Relaxed crystal structures

KAlO2 (Pbca), relaxed in r2SCAN:
{"group": "Pbca", "cell": {"a": 5.418, "b": 10.885, "c": 15.468}, "sites": [["K", "8c", 0.7545, 0.0101, 0.0619], ["K", "8c", 0.7974, 0.2615, 0.1851], ["Al", "8c", 0.2568, 0.0077, 0.1885], ["Al", "8c", 0.2815, 0.2622, 0.0636], ["O", "8c", 0.5717, 0.2871, 0.0159], ["O", "8c", 0.1742, 0.4033, 0.1052], ["O", "8c", 0.4496, 0.984, 0.2785], ["O", "8c", 0.304, 0.1577, 0.1496]]}

Rb2Sn2O3 (R-3m), relaxed in r2SCAN:
{"group": "R-3m", "cell": {"a": 6.111, "c": 15.127}, "sites": [["Rb", "3a", 0, 0, 0], ["Rb", "3b", 0, 0, 0.5], ["Sn", "6c", 0, 0, 0.2357], ["O", "9d", 0.5, 0, 0.5]]}

K2Sn2O3 (R32), relaxed in r2SCAN:
{"group": "R32", "cell": {"a": 6.011, "c": 14.273}, "sites": [["K", "3a", 0, 0, 0], ["K", "3b", 0, 0, 0.5], ["Sn", "6c", 0, 0, 0.2587], ["O", "9d", 0.4745, 0, 0]]}

K2Pb2O3 (R32), relaxed in r2SCAN:
{"group": "R32", "cell": {"a": 6.221, "c": 14.138}, "sites": [["K", "3a", 0, 0, 0], ["K", "3b", 0, 0, 0.5], ["Pb", "6c", 0, 0, 0.2534], ["O", "9d", 0.4333, 0, 0]]}

K2Sn2O3 (R32), relaxed in PBEsol:
{"group": "R32", "cell": {"a": 6.013, "c": 14.119}, "sites": [["K", "3a", 0, 0, 0], ["K", "3b", 0, 0, 0.5], ["Sn", "6c", 0, 0, 0.2579], ["O", "9d", 0.4603, 0, 0]]}

K2MoO4 (Pnma), relaxed in r2SCAN:
{"group": "Pnma", "cell": {"a": 7.895, "b": 6.336, "c": 10.502}, "sites": [["K", "4c", 0.6788, 0.25, 0.4343], ["K", "4c", 1.0147, 0.25, 0.7197], ["Mo", "4c", 0.213, 0.25, 0.4057], ["O", "4c", 0.0024, 0.25, 0.4599], ["O", "4c", 0.3544, 0.25, 0.5375], ["O", "8d", 0.2501, 0.0236, 0.3108]]}
